Relaxed structures from a DFT study of Hf(NEt2)4 adsorbed on dried amorphous SiO2, with strained, exposed Si and 1.4 free OH per nm²

They can include metastable forms and reference structures, such as a clean host or a free molecule. Learned potentials proposed many of the starting structures, and made any amorphous part.

A slab (C16H56HfN4O116Si58), relaxed in r2SCAN+rVV10 with the first 68 atoms held:
251
Lattice="16.9037 0 0 -0.0083 17.1644 0 0 0 34" pbc="T T F"
H 10.616 1.342 5
H 2.16 9.924 5
H 2.668 0.668 5.221
H 15.612 7.37 5.189
H 7.798 8.538 5.236
H 11.116 9.251 5.221
H 7.156 15.953 5.189
H 16.245 17.12 5.236
O 8.445 7.943 5.618
O 16.893 16.526 5.618
O 2.127 1.013 5.933
O 10.575 9.595 5.933
O 16.772 5.327 6.092
O 8.316 13.909 6.092
H 2.018 3.974 6.212
H 10.465 12.556 6.212
Si 10.798 1.415 6.449
Si 15.903 6.655 6.436
Si 2.342 9.997 6.449
Si 7.447 15.237 6.436
O 12.301 2.023 6.744
Si 9.534 8.569 6.654
O 3.845 10.605 6.744
Si 1.078 17.151 6.654
H 5.013 0.811 6.884
H 13.46 9.393 6.884
Si 1.007 4.649 7.027
Si 9.455 13.231 7.027
O 9.667 2.399 7.086
O 14.518 6.223 7.147
O 2.218 8.501 7.092
O 1.211 10.981 7.086
O 6.062 14.805 7.147
O 10.665 17.083 7.092
O 10.306 7.273 7.21
O 1.85 15.855 7.21
O 16.693 7.598 7.481
O 8.237 16.18 7.481
O 14.925 2.126 7.704
O 6.469 10.708 7.704
O 0.374 0.865 7.784
O 1.732 5.891 7.81
O 8.822 9.447 7.784
O 10.179 14.474 7.81
O 10.386 4.781 7.875
O 1.93 13.363 7.875
Si 13.327 1.973 8
O 0.263 3.551 7.951
Si 1.32 7.47 7.968
Si 4.871 10.555 8
O 8.71 12.133 7.951
Si 9.767 16.052 7.968
Si 16.445 2.143 8.301
Si 9.608 3.451 8.312
Si 10.825 6.255 8.346
Si 7.989 10.725 8.301
Si 1.152 12.034 8.312
Si 2.369 14.837 8.346
O 13.062 0.506 8.647
O 4.606 9.089 8.647
O 8.096 3.811 8.835
O 16.543 12.393 8.835
O 12.956 3.131 9.101
O 4.5 11.713 9.101
O 10.351 2.717 9.562
O 1.894 11.3 9.562
O 10.039 6.651 9.685
O 1.583 15.233 9.685
Si 5.141 0.891 8.362
Si 13.612 9.442 8.361
O 6.334 1.95 8.535
O 14.805 10.502 8.53
Si 13.986 6.507 8.629
Si 5.525 15.118 8.633
O 12.407 6.185 8.658
O 3.954 14.769 8.652
O 14.138 8.059 9.022
O 5.672 16.67 9.006
O 3.81 1.297 9.219
O 12.274 9.863 9.205
O 15.002 5.621 9.507
O 1.302 7.829 9.543
O 9.733 16.418 9.543
Si 7.023 2.906 9.611
Si 15.476 11.474 9.603
O 6.502 14.313 9.643
O 16.492 1.91 9.883
O 8.086 10.465 9.87
Si 13.204 0.165 10.258
O 5.833 3.772 10.295
Si 4.743 8.774 10.268
O 14.272 12.331 10.275
O 8.738 12.9 10.553
O 14.623 16.678 10.612
O 7.953 2.079 10.667
Si 13.267 3.092 10.693
O 0.268 4.27 10.748
O 6.194 8.215 10.704
O 16.402 10.656 10.667
Si 4.783 11.698 10.681
Si 3.294 1.349 10.772
Si 15.668 4.881 10.76
O 3.588 7.767 10.769
Si 11.773 9.912 10.758
Si 7.213 13.418 10.759
O 12.008 16.356 10.781
O 2.028 2.338 10.881
Si 1.09 10.888 10.948
O 10.525 10.943 10.864
Si 8.965 11.313 10.921
O 6.352 12.041 10.882
Si 9.545 2.319 10.958
Si 0.446 2.654 11.045
O 14.794 3.53 10.979
Si 1.992 8.002 10.99
Si 10.416 16.576 10.994
O 13.035 1.55 11.09
O 4.512 10.163 11.084
Si 10.086 7.326 11.167
O 11.3 8.427 11.238
Si 1.611 15.916 11.163
O 2.831 17.015 11.249
O 10.13 0.924 11.547
O 8.718 8.139 11.502
O 1.714 9.517 11.513
O 0.222 16.675 11.48
O 4.093 12.811 11.648
O 4.509 1.994 11.688
O 12.492 4.111 11.689
O 12.98 10.54 11.679
Si 5.215 3.477 11.771
Si 13.666 12.028 11.753
Si 15.56 16.607 11.947
O 9.695 3.502 12.038
O 15.555 5.915 11.977
Si 7.174 8.049 11.994
O 1.269 12.092 11.998
O 1.441 6.991 12.113
O 9.824 15.537 12.093
O 7.168 14.115 12.191
O 4.121 4.539 12.338
O 10.267 6.138 12.258
O 8.298 10.989 12.338
O 12.558 13.076 12.326
O 1.821 14.733 12.265
O 16.805 2.129 12.451
O 6.973 6.536 12.532
O 15.401 15.071 12.495
O 6.535 3.743 12.715
O 14.982 12.283 12.696
O 15.098 0.563 13.027
Si 9.969 4.743 13.046
Si 1.506 13.324 13.009
O 6.799 9.214 13.127
Si 6.899 10.87 13.211
Si 12.9 4.14 13.307
O 5.272 11.305 13.329
Si 4.429 12.744 13.28
Si 6.941 5.173 13.417
Si 15.381 13.722 13.377
Si 15.445 2.227 13.501
Si 15.558 5.363 13.503
O 13.762 2.752 13.568
O 15.966 3.851 13.738
Si 1.387 6.787 13.732
Si 7.154 13.641 13.746
Si 9.806 15.274 13.71
O 13.903 5.367 13.814
O 0.071 13.494 13.835
H 9.789 0.322 13.905
O 11.353 4.375 13.901
O 8.529 4.949 13.877
Si 4.055 4.957 13.933
O 2.897 12.952 13.871
Si 12.489 13.502 13.915
O 5.494 13.8 13.986
H 1.542 2.072 14.146
O 2.745 5.919 14.109
O 11.21 14.508 14.088
O 16.816 6.2 14.178
O 7.412 12.092 14.232
O 5.587 5.461 14.347
O 14.025 13.983 14.326
O 8.468 14.473 14.273
H 12.223 17.078 14.306
H 0.023 0.077 14.476
O 1.471 8.187 14.544
H 2.298 8.671 14.509
O 9.771 16.707 14.469
H 2.316 0.692 14.938
H 13.424 1 14.91
H 2.989 3.241 14.865
O 3.855 3.654 14.88
O 12.232 12.213 14.871
H 11.329 11.899 14.953
C 1.558 1.467 15.056
C 12.857 0.105 15.174
C 0.194 0.822 15.252
N 15.917 1.734 15.259
H 13.513 16.395 15.253
H 16.403 15.33 15.405
H 14.504 4.182 15.722
H 16.897 3.579 15.751
H 1.834 2.072 15.921
H 0.249 0.273 16.217
C 16.179 2.883 16.186
H 15.833 13.886 16.206
H 11.355 1.161 16.307
C 12.047 0.315 16.439
H 1.362 14.041 16.408
C 16.272 14.873 16.389
C 14.91 3.63 16.562
H 11.415 16.597 16.622
H 14.103 2.97 16.91
H 13.816 13.336 16.917
Hf 14.903 0.462 17.016
C 0.741 14.689 17.029
H 16.643 2.467 17.087
H 1.257 15.645 17.149
H 12.738 14.702 17.206
N 15.335 15.672 17.164
H 15.125 4.338 17.364
N 12.958 0.564 17.551
C 13.489 14.056 17.665
H 0.66 14.228 18.016
C 14.645 14.893 18.197
H 13.012 13.503 18.478
H 11.654 1.711 18.723
H 15.373 14.243 18.705
H 10.582 16.616 18.663
C 12.289 0.815 18.817
N 15.726 0.962 18.816
H 14.65 2.751 18.921
H 0.226 3.389 18.916
H 14.274 15.582 18.961
H 16.77 16.358 19.051
C 11.422 16.823 19.325
H 12.013 15.91 19.419
C 15.389 2.207 19.511
C 16.628 0.117 19.605
H 13.05 1.042 19.564
H 0.714 0.592 19.684
C 16.571 3.124 19.816
H 16.215 4.049 20.275
H 11.014 17.069 20.307
H 14.882 1.977 20.457
H 0.366 2.659 20.514
H 15.106 16.547 20.975
C 16.122 16.947 21.008
H 16.77 16.192 21.456
H 16.132 0.648 21.673

A slab (C16H56HfN4O116Si58), relaxed in r2SCAN+rVV10 with the first 68 atoms held:
251
Lattice="16.9037 0 0 -0.0083 17.1644 0 0 0 34" pbc="T T F"
H 10.616 1.342 5
H 2.16 9.924 5
H 2.668 0.668 5.221
H 15.612 7.37 5.189
H 7.798 8.538 5.236
H 11.116 9.251 5.221
H 7.156 15.953 5.189
H 16.245 17.12 5.236
O 8.445 7.943 5.618
O 16.893 16.526 5.618
O 2.127 1.013 5.933
O 10.575 9.595 5.933
O 16.772 5.327 6.092
O 8.316 13.909 6.092
H 2.018 3.974 6.212
H 10.465 12.556 6.212
Si 10.798 1.415 6.449
Si 15.903 6.655 6.436
Si 2.342 9.997 6.449
Si 7.447 15.237 6.436
O 12.301 2.023 6.744
Si 9.534 8.569 6.654
O 3.845 10.605 6.744
Si 1.078 17.151 6.654
H 5.013 0.811 6.884
H 13.46 9.393 6.884
Si 1.007 4.649 7.027
Si 9.455 13.231 7.027
O 9.667 2.399 7.086
O 14.518 6.223 7.147
O 2.218 8.501 7.092
O 1.211 10.981 7.086
O 6.062 14.805 7.147
O 10.665 17.083 7.092
O 10.306 7.273 7.21
O 1.85 15.855 7.21
O 16.693 7.598 7.481
O 8.237 16.18 7.481
O 14.925 2.126 7.704
O 6.469 10.708 7.704
O 0.374 0.865 7.784
O 1.732 5.891 7.81
O 8.822 9.447 7.784
O 10.179 14.474 7.81
O 10.386 4.781 7.875
O 1.93 13.363 7.875
Si 13.327 1.973 8
O 0.263 3.551 7.951
Si 1.32 7.47 7.968
Si 4.871 10.555 8
O 8.71 12.133 7.951
Si 9.767 16.052 7.968
Si 16.445 2.143 8.301
Si 9.608 3.451 8.312
Si 10.825 6.255 8.346
Si 7.989 10.725 8.301
Si 1.152 12.034 8.312
Si 2.369 14.837 8.346
O 13.062 0.506 8.647
O 4.606 9.089 8.647
O 8.096 3.811 8.835
O 16.543 12.393 8.835
O 12.956 3.131 9.101
O 4.5 11.713 9.101
O 10.351 2.717 9.562
O 1.894 11.3 9.562
O 10.039 6.651 9.685
O 1.583 15.233 9.685
Si 5.154 0.887 8.355
Si 13.57 9.485 8.366
O 6.348 1.945 8.531
O 14.79 10.515 8.526
O 12.408 6.176 8.649
Si 13.975 6.54 8.632
Si 5.537 15.11 8.642
O 3.957 14.773 8.657
O 14.091 8.093 9.01
O 5.67 16.669 9.007
O 3.822 1.312 9.204
O 12.25 9.925 9.234
O 1.291 7.832 9.546
O 9.746 16.429 9.539
Si 7.027 2.904 9.611
O 14.958 5.748 9.645
Si 15.477 11.476 9.599
O 6.55 14.339 9.642
O 16.546 1.891 9.871
O 8.067 10.455 9.891
Si 4.75 8.727 10.239
Si 13.19 0.199 10.273
O 5.835 3.766 10.295
O 14.29 12.36 10.254
O 0.292 4.331 10.54
O 6.181 8.03 10.487
O 8.745 12.839 10.625
O 7.954 2.085 10.674
Si 13.243 3.125 10.681
O 16.402 10.655 10.663
Si 4.82 11.658 10.679
O 14.633 16.803 10.709
Si 3.329 1.352 10.76
Si 15.673 4.852 10.758
O 3.567 7.761 10.783
Si 11.745 9.949 10.797
O 6.36 12.068 10.845
Si 7.236 13.419 10.767
O 12.02 16.365 10.782
O 2.081 2.381 10.867
Si 0.521 2.748 10.917
O 14.811 3.474 10.88
Si 9.545 2.327 10.957
Si 1.976 7.994 10.999
Si 1.09 10.898 10.954
O 10.443 10.88 10.992
Si 10.422 16.601 10.992
O 12.968 1.591 11.086
O 4.575 10.114 11.072
Si 8.869 11.251 11.06
Si 10.103 7.346 11.153
O 11.335 8.426 11.24
Si 1.632 15.926 11.159
O 2.848 17.026 11.228
O 8.718 8.137 11.43
O 10.163 0.953 11.528
O 1.69 9.512 11.542
O 0.266 16.743 11.488
O 12.552 4.241 11.645
O 4.072 12.744 11.633
O 4.537 1.974 11.686
O 12.955 10.627 11.69
Si 13.674 12.104 11.732
Si 5.233 3.46 11.775
Si 7.139 7.989 11.802
O 9.712 3.536 12.009
O 1.248 12.093 12.021
Si 15.628 16.652 11.99
O 1.391 6.972 12.113
O 9.824 15.595 12.101
O 15.644 5.548 12.19
O 12.625 13.236 12.237
O 7.222 14.136 12.188
O 16.761 2.43 12.337
O 4.132 4.511 12.349
O 10.286 6.173 12.265
O 1.814 14.739 12.252
O 6.997 6.47 12.39
O 8.238 10.999 12.533
O 15.446 15.139 12.531
O 6.549 3.717 12.72
O 14.996 12.344 12.68
O 6.636 9.179 12.762
Si 9.968 4.771 13.021
Si 1.516 13.336 13.024
O 15.265 0.654 13.122
Si 15.364 2.31 13.211
Si 4.454 12.755 13.249
O 13.737 2.744 13.327
Si 12.896 4.184 13.277
Si 6.96 5.174 13.36
O 5.33 11.36 13.378
Si 15.404 13.766 13.398
Si 6.891 10.689 13.531
Si 15.627 5.083 13.747
Si 1.382 6.717 13.732
Si 9.83 15.382 13.723
Si 12.51 13.622 13.833
Si 7.172 13.73 13.755
O 11.363 4.391 13.868
Si 4.085 4.968 13.931
O 8.539 4.973 13.861
O 2.916 12.966 13.859
O 0.085 13.534 13.865
O 5.483 13.879 13.877
O 13.963 5.241 13.977
H 1.573 8.915 13.991
O 11.28 14.668 14.044
O 2.79 5.95 14.095
H 4.313 9.368 14.145
O 15.878 3.533 14.233
H 10.444 0.285 14.319
O 5.62 5.494 14.305
O 0.035 5.917 14.28
O 14.047 14.04 14.323
O 8.483 14.604 14.262
O 7.432 12.247 14.433
H 6.748 7.934 14.527
O 1.345 8.138 14.508
O 9.77 16.789 14.523
O 12.136 12.285 14.655
O 3.873 3.697 14.918
H 8.378 8.427 14.918
H 2.976 3.375 15.032
H 9.593 9.976 14.957
H 11.24 12.238 15.024
H 11.28 10.334 15.079
C 4.453 9.134 15.199
N 6.915 9.913 15.238
H 4.674 8.07 15.289
C 7.342 8.47 15.261
H 3.513 9.312 15.725
C 10.397 10.13 15.692
H 10.966 8.058 15.763
C 5.536 9.995 15.839
H 5.225 11.044 15.814
H 5.856 13.274 16.019
H 6.771 14.78 16.095
H 7.773 6.825 16.546
C 10.652 8.839 16.459
N 10.054 11.331 16.487
C 7.195 7.751 16.589
Hf 8.022 11.468 16.63
H 11.666 13.777 16.57
C 6.332 13.972 16.708
H 6.16 7.47 16.785
H 4.423 14.922 16.813
H 5.631 9.706 16.887
H 9.766 8.488 16.987
H 12.091 11.447 16.986
H 11.454 8.969 17.188
H 7.555 8.353 17.417
C 11.133 11.82 17.362
N 7.378 13.246 17.424
C 11.184 13.343 17.443
H 10.183 13.768 17.506
C 5.196 14.602 17.516
H 5.149 11.493 18.042
H 5.512 15.483 18.073
H 4.748 13.892 18.211
H 8.472 14.849 18.239
H 11.743 13.659 18.326
N 7.789 10.416 18.411
H 11.025 11.415 18.375
H 9.825 9.995 18.632
C 7.854 14.003 18.581
H 8.891 7.706 18.835
H 6.095 9.275 18.98
C 5.49 11.334 19.065
H 6.999 14.459 19.091
C 8.906 9.875 19.197
C 6.555 10.254 19.194
H 9.45 12.646 19.222
H 5.85 12.291 19.437
C 8.612 13.208 19.631
C 8.82 8.417 19.658
H 4.62 11.038 19.656
H 9.016 10.49 20.105
H 7.96 12.497 20.135
H 7.901 8.207 20.205
H 9.655 8.217 20.333
H 6.827 10.21 20.258
H 9.01 13.898 20.378

A slab (C16H56HfN4O116Si58), relaxed in r2SCAN+rVV10 with the first 68 atoms held:
251
Lattice="16.9037 0 0 -0.0083 17.1644 0 0 0 34" pbc="T T F"
H 10.616 1.342 5
H 2.16 9.924 5
H 2.668 0.668 5.221
H 15.612 7.37 5.189
H 7.798 8.538 5.236
H 11.116 9.251 5.221
H 7.156 15.953 5.189
H 16.245 17.12 5.236
O 8.445 7.943 5.618
O 16.893 16.526 5.618
O 2.127 1.013 5.933
O 10.575 9.595 5.933
O 16.772 5.327 6.092
O 8.316 13.909 6.092
H 2.018 3.974 6.212
H 10.465 12.556 6.212
Si 10.798 1.415 6.449
Si 15.903 6.655 6.436
Si 2.342 9.997 6.449
Si 7.447 15.237 6.436
O 12.301 2.023 6.744
Si 9.534 8.569 6.654
O 3.845 10.605 6.744
Si 1.078 17.151 6.654
H 5.013 0.811 6.884
H 13.46 9.393 6.884
Si 1.007 4.649 7.027
Si 9.455 13.231 7.027
O 9.667 2.399 7.086
O 14.518 6.223 7.147
O 2.218 8.501 7.092
O 1.211 10.981 7.086
O 6.062 14.805 7.147
O 10.665 17.083 7.092
O 10.306 7.273 7.21
O 1.85 15.855 7.21
O 16.693 7.598 7.481
O 8.237 16.18 7.481
O 14.925 2.126 7.704
O 6.469 10.708 7.704
O 0.374 0.865 7.784
O 1.732 5.891 7.81
O 8.822 9.447 7.784
O 10.179 14.474 7.81
O 10.386 4.781 7.875
O 1.93 13.363 7.875
Si 13.327 1.973 8
O 0.263 3.551 7.951
Si 1.32 7.47 7.968
Si 4.871 10.555 8
O 8.71 12.133 7.951
Si 9.767 16.052 7.968
Si 16.445 2.143 8.301
Si 9.608 3.451 8.312
Si 10.825 6.255 8.346
Si 7.989 10.725 8.301
Si 1.152 12.034 8.312
Si 2.369 14.837 8.346
O 13.062 0.506 8.647
O 4.606 9.089 8.647
O 8.096 3.811 8.835
O 16.543 12.393 8.835
O 12.956 3.131 9.101
O 4.5 11.713 9.101
O 10.351 2.717 9.562
O 1.894 11.3 9.562
O 10.039 6.651 9.685
O 1.583 15.233 9.685
Si 5.151 0.895 8.355
Si 13.596 9.48 8.356
O 6.349 1.947 8.523
O 14.792 10.534 8.53
Si 13.982 6.54 8.636
Si 5.524 15.12 8.633
O 12.409 6.19 8.652
O 3.952 14.772 8.65
O 14.122 8.094 9.005
O 5.666 16.673 9.005
O 3.823 1.322 9.206
O 12.264 9.902 9.201
Si 7.027 2.903 9.607
O 1.293 7.817 9.551
Si 15.469 11.492 9.613
O 6.501 14.32 9.64
O 9.746 16.385 9.556
O 14.959 5.749 9.654
O 16.56 1.889 9.869
O 8.088 10.469 9.871
Si 13.185 0.196 10.274
O 5.834 3.771 10.283
Si 4.727 8.779 10.276
O 14.281 12.36 10.29
O 0.293 4.332 10.545
O 8.735 12.91 10.543
O 7.951 2.077 10.666
Si 13.244 3.119 10.68
O 6.173 8.212 10.727
O 16.397 10.665 10.671
Si 4.781 11.707 10.682
O 14.634 16.814 10.707
Si 3.335 1.36 10.765
Si 15.669 4.841 10.763
O 3.565 7.777 10.785
Si 11.776 9.942 10.761
Si 7.212 13.43 10.759
O 12.023 16.352 10.784
O 2.086 2.386 10.883
Si 0.522 2.748 10.921
O 14.813 3.461 10.857
O 10.518 10.957 10.877
Si 8.959 11.328 10.922
O 6.349 12.053 10.879
Si 9.545 2.305 10.954
Si 1.966 7.992 11.01
Si 1.085 10.9 10.957
Si 10.423 16.56 11.017
O 12.948 1.588 11.083
O 4.498 10.172 11.084
Si 10.089 7.34 11.16
O 11.305 8.441 11.21
Si 1.635 15.933 11.157
O 2.857 17.029 11.223
O 10.141 0.919 11.523
O 8.709 8.137 11.494
O 1.681 9.512 11.533
O 0.273 16.755 11.479
O 12.563 4.239 11.645
O 4.088 12.824 11.64
O 4.551 1.983 11.682
O 12.987 10.575 11.675
Si 5.244 3.472 11.77
Si 13.678 12.07 11.777
O 9.716 3.514 12.006
Si 7.167 8.059 12.009
O 1.258 12.104 12.012
Si 15.634 16.642 11.981
O 1.404 6.974 12.139
O 15.631 5.516 12.206
O 7.179 14.136 12.184
O 9.876 15.545 12.155
O 16.753 2.432 12.337
O 10.28 6.155 12.259
O 8.283 11.011 12.335
O 1.817 14.748 12.253
O 4.146 4.516 12.357
O 12.587 13.116 12.355
O 15.47 15.117 12.487
O 6.974 6.552 12.57
O 6.573 3.749 12.693
O 15.01 12.334 12.705
Si 9.972 4.747 13.019
H 14.937 9.221 12.991
Si 1.505 13.347 13.023
O 15.277 0.633 13.129
O 6.806 9.232 13.137
Si 15.369 2.287 13.224
Si 6.892 10.893 13.219
O 13.743 2.721 13.314
Si 12.9 4.16 13.277
O 5.265 11.321 13.323
Si 4.43 12.767 13.274
Si 6.959 5.168 13.425
H 9.926 9.213 13.387
Si 15.404 13.773 13.403
H 13.664 8.081 13.469
Si 7.156 13.676 13.743
Si 15.625 5.053 13.764
Si 1.388 6.69 13.757
C 14.563 8.602 13.81
H 11.536 9.812 13.804
Si 9.855 15.258 13.777
O 11.366 4.359 13.861
O 8.551 4.944 13.87
O 2.9 12.97 13.865
O 0.088 13.543 13.869
Si 4.077 4.927 13.954
O 13.959 5.206 13.999
H 15.335 7.863 14.029
Si 12.546 13.489 13.975
O 5.492 13.829 13.967
O 2.806 5.938 14.105
O 11.246 14.473 14.142
C 10.603 9.419 14.214
O 7.395 12.123 14.229
O 15.874 3.501 14.257
O 0.048 5.871 14.284
H 1.851 8.811 14.305
O 14.072 14.095 14.322
O 8.464 14.503 14.28
O 5.613 5.405 14.374
H 10.552 0.084 14.525
O 1.297 8.079 14.584
H 9.732 11.34 14.593
O 9.8 16.649 14.606
H 10.816 8.464 14.707
H 13.587 10.264 14.764
O 3.812 3.632 14.893
O 12.448 12.186 14.86
H 2.905 3.337 14.996
C 14.274 9.46 15.036
C 9.962 10.423 15.152
H 15.211 9.957 15.343
H 11.803 11.612 15.442
H 8.995 10.035 15.51
H 8.555 7.766 15.554
H 10.513 6.021 15.706
H 14.628 6.825 16.004
H 12.158 6.264 16.233
N 13.723 8.726 16.172
H 8.353 6.2 16.344
N 10.848 10.764 16.271
H 10.063 12.707 16.369
C 8.358 7.278 16.512
C 11.125 6.229 16.594
H 15.677 8.098 16.613
C 14.647 7.711 16.66
H 7.359 7.565 16.845
H 11.281 4.14 17.119
N 10.786 7.538 17.135
Hf 11.972 9.18 17.127
C 10.317 11.89 17.06
H 8.277 11.175 17.321
C 10.964 5.078 17.58
C 9.396 7.682 17.559
H 13.428 11.797 17.564
H 11.121 12.258 17.704
H 9.231 8.735 17.819
H 14.656 10.558 17.841
H 9.925 4.957 17.892
C 9.102 11.567 17.918
C 14.349 7.262 18.083
H 13.327 6.882 18.185
C 14.063 11.334 18.328
H 15.02 6.451 18.372
H 8.745 12.47 18.418
H 11.566 5.244 18.476
H 9.206 7.114 18.483
H 9.355 10.837 18.69
H 14.744 12.104 18.691
H 14.471 8.081 18.794
N 12.22 9.832 19.039
C 13.243 10.769 19.478
H 10.486 8.894 19.73
H 12.756 11.596 20.019
C 11.391 9.355 20.14
H 13.93 10.301 20.2
H 12.35 7.447 20.484
H 11.053 10.215 20.739
C 12.071 8.336 21.052
H 12.973 8.743 21.512
H 11.396 8.033 21.855

A slab (C16H56HfN4O116Si58), relaxed in r2SCAN+rVV10 with the first 68 atoms held:
251
Lattice="16.9037 0 0 -0.0083 17.1644 0 0 0 34" pbc="T T F"
H 10.616 1.342 5
H 2.16 9.924 5
H 2.668 0.668 5.221
H 15.612 7.37 5.189
H 7.798 8.538 5.236
H 11.116 9.251 5.221
H 7.156 15.953 5.189
H 16.245 17.12 5.236
O 8.445 7.943 5.618
O 16.893 16.526 5.618
O 2.127 1.013 5.933
O 10.575 9.595 5.933
O 16.772 5.327 6.092
O 8.316 13.909 6.092
H 2.018 3.974 6.212
H 10.465 12.556 6.212
Si 10.798 1.415 6.449
Si 15.903 6.655 6.436
Si 2.342 9.997 6.449
Si 7.447 15.237 6.436
O 12.301 2.023 6.744
Si 9.534 8.569 6.654
O 3.845 10.605 6.744
Si 1.078 17.151 6.654
H 5.013 0.811 6.884
H 13.46 9.393 6.884
Si 1.007 4.649 7.027
Si 9.455 13.231 7.027
O 9.667 2.399 7.086
O 14.518 6.223 7.147
O 2.218 8.501 7.092
O 1.211 10.981 7.086
O 6.062 14.805 7.147
O 10.665 17.083 7.092
O 10.306 7.273 7.21
O 1.85 15.855 7.21
O 16.693 7.598 7.481
O 8.237 16.18 7.481
O 14.925 2.126 7.704
O 6.469 10.708 7.704
O 0.374 0.865 7.784
O 1.732 5.891 7.81
O 8.822 9.447 7.784
O 10.179 14.474 7.81
O 10.386 4.781 7.875
O 1.93 13.363 7.875
Si 13.327 1.973 8
O 0.263 3.551 7.951
Si 1.32 7.47 7.968
Si 4.871 10.555 8
O 8.71 12.133 7.951
Si 9.767 16.052 7.968
Si 16.445 2.143 8.301
Si 9.608 3.451 8.312
Si 10.825 6.255 8.346
Si 7.989 10.725 8.301
Si 1.152 12.034 8.312
Si 2.369 14.837 8.346
O 13.062 0.506 8.647
O 4.606 9.089 8.647
O 8.096 3.811 8.835
O 16.543 12.393 8.835
O 12.956 3.131 9.101
O 4.5 11.713 9.101
O 10.351 2.717 9.562
O 1.894 11.3 9.562
O 10.039 6.651 9.685
O 1.583 15.233 9.685
Si 5.156 0.885 8.356
Si 13.604 9.466 8.354
O 6.351 1.941 8.524
O 14.808 10.513 8.513
Si 13.981 6.531 8.634
O 3.952 14.772 8.65
Si 5.524 15.113 8.633
O 12.408 6.189 8.651
O 14.131 8.082 9.009
O 5.677 16.664 9.008
O 3.825 1.302 9.207
O 12.27 9.879 9.201
Si 7.026 2.901 9.606
O 14.951 5.721 9.641
O 1.29 7.814 9.551
Si 15.467 11.482 9.596
O 6.491 14.29 9.634
O 9.74 16.389 9.553
O 16.549 1.889 9.871
O 8.085 10.47 9.871
O 14.256 12.343 10.242
Si 13.179 0.194 10.276
O 5.828 3.766 10.279
Si 4.723 8.775 10.273
O 0.288 4.326 10.546
O 8.733 12.901 10.555
O 7.949 2.079 10.667
Si 13.236 3.12 10.684
O 6.171 8.205 10.711
O 16.392 10.663 10.663
Si 4.779 11.702 10.685
O 14.622 16.802 10.718
Si 3.33 1.351 10.764
Si 15.668 4.839 10.763
O 3.562 7.774 10.785
Si 11.781 9.933 10.759
Si 7.211 13.421 10.765
O 12.014 16.352 10.781
O 2.084 2.382 10.867
Si 0.521 2.743 10.922
O 14.807 3.459 10.892
O 10.528 10.954 10.861
Si 8.968 11.318 10.924
O 6.35 12.039 10.911
Si 9.543 2.307 10.956
Si 1.963 7.993 11.01
Si 1.081 10.899 10.954
Si 10.415 16.563 11.016
O 12.947 1.588 11.085
O 4.496 10.167 11.084
Si 10.078 7.342 11.159
O 11.298 8.442 11.236
Si 1.621 15.926 11.162
O 2.839 17.027 11.231
O 10.141 0.922 11.521
O 8.703 8.14 11.493
O 1.678 9.512 11.526
O 0.25 16.733 11.489
O 12.548 4.242 11.642
O 4.087 12.82 11.641
O 4.544 1.978 11.681
O 12.998 10.562 11.665
Si 13.675 12.068 11.739
Si 5.236 3.469 11.765
O 9.711 3.508 12.017
Si 7.159 8.057 11.998
O 1.255 12.098 12.013
Si 15.613 16.647 12.004
O 1.4 6.979 12.143
O 9.855 15.552 12.149
O 15.635 5.55 12.187
O 10.259 6.147 12.243
O 7.173 14.151 12.177
O 16.764 2.424 12.341
O 4.136 4.511 12.35
O 8.31 10.978 12.341
O 12.578 13.095 12.329
O 1.804 14.739 12.255
O 6.963 6.552 12.563
O 15.025 12.351 12.631
O 15.422 15.146 12.566
O 6.564 3.749 12.688
Si 9.957 4.749 13.023
H 15.382 9.258 13.004
Si 1.495 13.338 13.027
O 15.257 0.66 13.125
O 6.784 9.235 13.115
Si 15.36 2.314 13.21
Si 6.893 10.894 13.196
O 13.73 2.745 13.327
Si 12.889 4.182 13.276
O 5.263 11.32 13.333
Si 4.428 12.764 13.277
Si 6.947 5.169 13.419
Si 15.385 13.755 13.412
H 13.823 8.626 13.562
Si 15.613 5.091 13.746
Si 7.159 13.683 13.734
Si 1.383 6.704 13.761
H 9.948 9.276 13.762
Si 9.859 15.263 13.77
O 11.357 4.39 13.866
Si 4.066 4.922 13.947
O 8.537 4.953 13.871
C 14.829 8.907 13.88
O 2.896 12.968 13.866
O 0.074 13.527 13.869
O 13.95 5.247 13.975
H 11.643 9.732 13.954
Si 12.497 13.42 13.96
O 5.495 13.826 13.966
O 2.791 5.928 14.103
O 11.261 14.496 14.104
O 15.871 3.541 14.226
H 11.463 7.313 14.161
O 7.414 12.126 14.199
O 0.018 5.925 14.283
H 15.338 8.018 14.254
O 14.044 13.969 14.347
O 8.466 14.506 14.276
O 5.599 5.407 14.364
H 2.005 8.749 14.431
C 10.78 9.316 14.48
H 14.432 10.925 14.499
H 10.589 0.048 14.584
O 1.325 8.092 14.591
O 9.806 16.648 14.609
O 12.171 12.121 14.798
O 3.808 3.624 14.883
C 14.793 9.997 14.948
H 2.903 3.325 14.994
C 11.104 7.925 14.988
H 10.325 11.173 15.085
H 15.825 10.203 15.27
H 10.232 7.425 15.417
H 8.405 9.761 15.433
N 10.444 10.278 15.56
H 11.899 7.957 15.732
H 14.222 7.61 16.126
N 13.939 9.699 16.097
C 9.158 9.966 16.21
H 8.597 12.026 16.518
Hf 12.559 11.084 16.61
H 11.082 13.538 16.616
H 16.473 8.561 16.676
C 14.296 8.476 16.802
H 9.265 9.049 16.787
H 15.504 11.905 16.845
H 13.33 14.705 16.827
H 15.435 13.661 16.92
C 8.712 11.108 17.098
N 13.62 12.681 17.302
C 15.686 8.503 17.43
C 15.07 12.74 17.404
H 13.554 8.314 17.584
H 7.75 10.881 17.56
C 11.474 13.895 17.574
C 12.996 13.964 17.575
H 11.213 8.636 17.698
H 11.042 14.884 17.732
H 9.446 11.28 17.887
H 15.854 7.593 18.011
H 15.781 9.361 18.1
H 11.107 13.24 18.366
N 11.913 10.431 18.482
H 13.321 14.355 18.552
C 11.217 9.16 18.659
C 15.588 12.68 18.84
H 10.156 9.308 18.923
H 16.677 12.761 18.865
H 15.3 11.734 19.304
H 15.18 13.49 19.449
H 12.667 12.046 19.541
H 11.363 7.241 19.64
H 12.904 8.108 19.555
C 11.828 8.226 19.705
C 12.127 11.123 19.753
H 10.17 12.062 19.961
H 12.793 10.531 20.398
C 10.859 11.444 20.542
H 11.676 8.596 20.719
H 10.319 10.543 20.84
H 11.113 11.99 21.453
